Relaxed structures: P63/mmc Ti2AlN(0001) on Fm-3m SnF3(100)

15 cells of Ti2AlN(0001) on 3 of SnF3(100), with [11-20] along [001]; the film is strained by +1.1% and −2.7% in the plane and +0.6% along its normal. The learned potential PET-MAD placed the film on the substrate, for up to three pairs of terminations. DFT then relaxed up to 6 Å on each side of the interface, with the rest of the substrate held and the rest of the film rigid, and the same atoms of each slab alone.

The interface (30 Al, 90 F, 30 N, 30 Sn and 60 Ti atoms), relaxed in r2SCAN+rVV10:
240
Lattice="6.1395 6.1395 0 -12.279 6.1395 0 0 0 48" pbc="T T F"
F -0.054 0.199 7.388
F -6.193 6.338 7.388
F -0.054 6.338 7.388
F -7.572 4.386 9.044
F -4.723 4.397 9.008
F -1.433 4.386 9.044
F 1.417 4.397 9.008
F -7.572 10.525 9.044
F -4.723 10.536 9.008
Sn -3.058 2.627 9.07
Sn -9.198 8.767 9.07
Sn -3.058 8.767 9.07
Sn -6.148 5.793 9.217
Sn -0.009 5.793 9.217
Sn -6.148 11.933 9.217
F -1.421 1.019 9.717
F -10.879 7.168 9.679
F -7.561 7.159 9.717
F -4.74 7.168 9.679
F -1.421 7.159 9.717
F 1.4 7.168 9.679
F -6.128 5.295 11.139
F 0.011 5.295 11.139
F -6.128 11.434 11.139
F -3.071 3.047 11.213
F -9.21 9.187 11.213
F -3.071 9.187 11.213
Sn 0 0 13.243
F -1.668 1.667 13.243
F 1.667 1.667 13.243
Sn -3.07 3.07 13.243
Sn 3.07 3.07 13.243
F -7.807 4.472 13.243
F -4.472 4.472 13.243
F -1.668 4.472 13.243
F 1.667 4.472 13.243
F 4.472 4.472 13.243
Sn -6.139 6.139 13.243
Sn 0 6.139 13.243
F -7.807 7.807 13.243
F -4.472 7.807 13.243
F -1.668 7.807 13.243
F 1.667 7.807 13.243
Sn -3.07 9.209 13.243
F -4.472 10.612 13.243
F -3.07 3.07 15.226
F 3.07 3.07 15.226
F -3.07 9.209 15.226
F 0 0 15.601
F -6.139 6.139 15.601
F 0 6.139 15.601
Sn 0 0 17.584
F -1.402 1.402 17.584
F 1.402 1.402 17.584
Sn -3.07 3.07 17.584
Sn 3.07 3.07 17.584
F -7.542 4.737 17.584
F -4.737 4.737 17.584
F -1.402 4.737 17.584
F 1.402 4.737 17.584
F 4.737 4.737 17.584
Sn -6.139 6.139 17.584
Sn 0 6.139 17.584
F -7.542 7.542 17.584
F -4.737 7.542 17.584
F -1.402 7.542 17.584
F 1.402 7.542 17.584
Sn -3.07 9.209 17.584
F -4.737 10.877 17.584
F 0 0 19.567
F -6.139 6.139 19.567
F 0 6.139 19.567
F -3.07 3.07 19.942
F 3.07 3.07 19.942
F -3.07 9.209 19.942
Sn 0 0 21.925
F -1.668 1.667 21.925
F 1.667 1.667 21.925
Sn -3.07 3.07 21.925
Sn 3.07 3.07 21.925
F -7.807 4.472 21.925
F -4.472 4.472 21.925
F -1.668 4.472 21.925
F 1.667 4.472 21.925
F 4.472 4.472 21.925
Sn -6.139 6.139 21.925
Sn 0 6.139 21.925
F -7.807 7.807 21.925
F -4.472 7.807 21.925
F -1.668 7.807 21.925
F 1.667 7.807 21.925
Sn -3.07 9.209 21.925
F -4.472 10.612 21.925
F 2.974 2.989 23.92
F -2.857 3.149 23.907
F -3.134 9.167 23.892
F -0.44 5.375 24.114
F -10.702 6.394 24.158
F 0.126 2.65 24.602
Sn -5.98 7.056 24.877
Sn -1.289 3.949 25.324
F -8.054 7.141 25.308
Sn -10.149 7.783 25.486
Sn -4.42 9.546 25.768
F -5.785 5.519 26.07
Sn 0.267 8.148 26.86
Sn -2.472 7.882 27.026
F 4.024 4.156 27.92
F 6.005 6.118 27.914
F -0.359 2.449 28.038
F -2.933 3.041 28.026
F 1.536 4.435 28.02
F -5.74 9.756 28.043
F -1.146 5.055 28.056
F 3.544 6.595 28.057
F -4.553 4.652 28.226
F -7.37 5.224 28.238
F -10.037 5.986 28.176
F -8.126 7.917 28.198
F -5.369 7.242 28.27
Ti 0.748 1.134 29.321
Ti -4.815 2.73 29.338
Ti 2.869 3.268 29.307
Ti -2.782 4.75 29.34
Ti 4.825 5.329 29.307
Ti 2.025 6.07 29.335
Ti -0.831 6.822 29.34
Ti -2.009 1.943 29.378
Ti 0.035 3.991 29.371
Ti -6.534 8.495 29.448
Ti -1.596 9.65 29.388
Ti -4.474 10.516 29.41
Ti -5.726 5.623 29.481
Ti -8.55 6.407 29.471
Ti -3.653 7.638 29.49
N -6.084 3.932 30.519
N 0.832 7.25 30.534
N -9.817 7.688 30.457
N -7.775 9.747 30.504
N -5.712 11.756 30.502
N -0.386 2.358 30.578
N -3.224 3.169 30.581
N 1.653 4.418 30.56
N -8.968 4.764 30.55
N -1.18 5.193 30.583
N -4.038 5.988 30.56
N 3.688 6.449 30.575
N -6.933 6.854 30.59
N -2 8.038 30.573
N -4.879 8.876 30.57
Ti -0.767 0.685 31.732
Ti 1.284 2.731 31.707
Ti -1.595 3.558 31.744
Ti -4.475 4.377 31.73
Ti 3.317 4.783 31.718
Ti -7.345 5.194 31.735
Ti 0.452 5.619 31.716
Ti -10.206 6.032 31.708
Ti -2.422 6.421 31.746
Ti 2.484 7.658 31.716
Ti -8.171 8.075 31.709
Ti -0.371 8.472 31.715
Ti -3.246 9.302 31.735
Ti -6.112 10.12 31.705
Ti -5.306 7.248 31.754
Al 0.873 1.088 33.966
Al -1.992 1.907 33.966
Al -4.857 2.725 33.966
Al 2.919 3.135 33.966
Al 0.054 3.953 33.966
Al -2.811 4.772 33.966
Al 4.966 5.181 33.966
Al -5.676 5.591 33.966
Al 2.101 6 33.966
Al -8.541 6.409 33.966
Al -0.764 6.819 33.966
Al -3.63 7.637 33.966
Al -6.495 8.456 33.966
Al -1.583 9.684 33.966
Al -4.448 10.502 33.966
Ti -0.772 0.687 36.178
Ti 1.274 2.733 36.178
Ti -1.591 3.552 36.178
Ti -4.456 4.37 36.178
Ti 3.32 4.78 36.178
Ti -7.321 5.189 36.178
Ti 0.455 5.598 36.178
Ti -10.186 6.008 36.178
Ti -2.41 6.417 36.178
Ti -5.275 7.236 36.178
Ti 2.502 7.645 36.178
Ti -8.14 8.054 36.178
Ti -0.363 8.463 36.178
Ti -3.228 9.282 36.178
Ti -6.093 10.101 36.178
N -0.367 2.328 37.351
N -3.232 3.147 37.351
N -6.097 3.965 37.351
N 1.68 4.374 37.351
N -8.962 4.784 37.351
N -1.185 5.193 37.351
N -4.051 6.012 37.351
N 3.726 6.421 37.351
N -6.916 6.83 37.351
N 0.861 7.24 37.351
N -9.781 7.649 37.351
N -2.004 8.058 37.351
N -4.869 8.877 37.351
N -7.734 9.695 37.351
N -5.688 11.742 37.351
Ti 0.859 1.103 38.526
Ti -2.006 1.922 38.526
Ti -4.872 2.741 38.526
Ti 2.905 3.15 38.526
Ti 0.04 3.969 38.526
Ti -2.825 4.787 38.526
Ti 4.952 5.196 38.526
Ti -5.69 5.606 38.526
Ti 2.087 6.015 38.526
Ti -8.555 6.424 38.526
Ti -0.779 6.834 38.526
Ti -3.644 7.652 38.526
Ti -6.509 8.471 38.526
Ti -1.597 9.699 38.526
Ti -4.462 10.517 38.526
Al -0.788 0.713 40.76
Al 1.259 2.759 40.76
Al -1.606 3.578 40.76
Al -4.471 4.397 40.76
Al 3.305 4.806 40.76
Al -7.337 5.215 40.76
Al 0.44 5.625 40.76
Al -10.202 6.034 40.76
Al -2.425 6.443 40.76
Al -5.29 7.262 40.76
Al 2.487 7.671 40.76
Al -8.155 8.08 40.76
Al -0.379 8.49 40.76
Al -3.244 9.308 40.76
Al -6.109 10.127 40.76

The strained slab of P63/mmc Ti2AlN(0001) alone (30 Al, 30 N and 60 Ti atoms), relaxed in r2SCAN+rVV10:
120
Lattice="6.1395 6.1395 0 -12.279 6.1395 0 0 0 25.6" pbc="T T F"
Ti 0.876 1.126 7.123
Ti -1.989 1.945 7.123
Ti -4.854 2.763 7.123
Ti 2.922 3.173 7.123
Ti 0.057 3.991 7.123
Ti -2.808 4.81 7.123
Ti 4.969 5.219 7.123
Ti -5.673 5.628 7.123
Ti 2.104 6.038 7.123
Ti -8.538 6.447 7.123
Ti -0.762 6.856 7.123
Ti -3.627 7.675 7.123
Ti -6.492 8.494 7.123
Ti -1.58 9.722 7.123
Ti -4.445 10.54 7.123
N -0.348 2.349 8.266
N -3.213 3.168 8.266
N -6.078 3.986 8.266
N 1.699 4.396 8.266
N -8.943 4.805 8.266
N -1.166 5.214 8.266
N -4.032 6.033 8.266
N 3.745 6.442 8.266
N -6.897 6.851 8.266
N 0.88 7.261 8.266
N -9.762 7.67 8.266
N -1.985 8.079 8.266
N -4.85 8.898 8.266
N -7.715 9.717 8.266
N -5.669 11.763 8.266
Ti -0.755 0.709 9.437
Ti 1.291 2.756 9.437
Ti -1.574 3.574 9.437
Ti -4.439 4.393 9.437
Ti 3.337 4.802 9.437
Ti -7.304 5.212 9.437
Ti 0.472 5.621 9.437
Ti -10.169 6.03 9.437
Ti -2.393 6.439 9.437
Ti -5.258 7.258 9.437
Ti 2.519 7.667 9.437
Ti -8.123 8.077 9.437
Ti -0.346 8.486 9.437
Ti -3.211 9.305 9.437
Ti -6.076 10.123 9.437
Al 0.898 1.104 11.682
Al -1.967 1.923 11.682
Al -4.832 2.741 11.682
Al 2.945 3.151 11.682
Al 0.079 3.969 11.682
Al -2.786 4.788 11.682
Al 4.991 5.197 11.682
Al -5.651 5.607 11.682
Al 2.126 6.016 11.682
Al -8.516 6.425 11.682
Al -0.739 6.835 11.682
Al -3.604 7.653 11.682
Al -6.469 8.472 11.682
Al -1.558 9.7 11.682
Al -4.423 10.518 11.682
Ti -0.747 0.703 13.894
Ti 1.299 2.749 13.894
Ti -1.566 3.568 13.894
Ti -4.431 4.386 13.894
Ti 3.346 4.796 13.894
Ti -7.296 5.205 13.894
Ti 0.481 5.614 13.894
Ti -10.161 6.024 13.894
Ti -2.384 6.433 13.894
Ti -5.25 7.252 13.894
Ti 2.527 7.661 13.894
Ti -8.115 8.07 13.894
Ti -0.338 8.479 13.894
Ti -3.203 9.298 13.894
Ti -6.068 10.117 13.894
N -0.342 2.344 15.066
N -3.207 3.163 15.066
N -6.072 3.981 15.066
N 1.705 4.39 15.066
N -8.937 4.8 15.066
N -1.16 5.209 15.066
N -4.025 6.028 15.066
N 3.751 6.437 15.066
N -6.89 6.846 15.066
N 0.886 7.256 15.066
N -9.755 7.665 15.066
N -1.979 8.074 15.066
N -4.844 8.893 15.066
N -7.709 9.711 15.066
N -5.662 11.758 15.066
Ti 0.884 1.119 16.242
Ti -1.981 1.938 16.242
Ti -4.846 2.757 16.242
Ti 2.93 3.166 16.242
Ti 0.065 3.985 16.242
Ti -2.8 4.803 16.242
Ti 4.977 5.212 16.242
Ti -5.665 5.622 16.242
Ti 2.112 6.031 16.242
Ti -8.53 6.44 16.242
Ti -0.753 6.85 16.242
Ti -3.618 7.668 16.242
Ti -6.484 8.487 16.242
Ti -1.572 9.715 16.242
Ti -4.437 10.533 16.242
Al -0.762 0.729 18.476
Al 1.284 2.775 18.476
Al -1.581 3.594 18.476
Al -4.446 4.413 18.476
Al 3.33 4.822 18.476
Al -7.311 5.231 18.476
Al 0.465 5.641 18.476
Al -10.177 6.05 18.476
Al -2.4 6.459 18.476
Al -5.265 7.278 18.476
Al 2.512 7.687 18.476
Al -8.13 8.096 18.476
Al -0.353 8.506 18.476
Al -3.218 9.324 18.476
Al -6.083 10.143 18.476
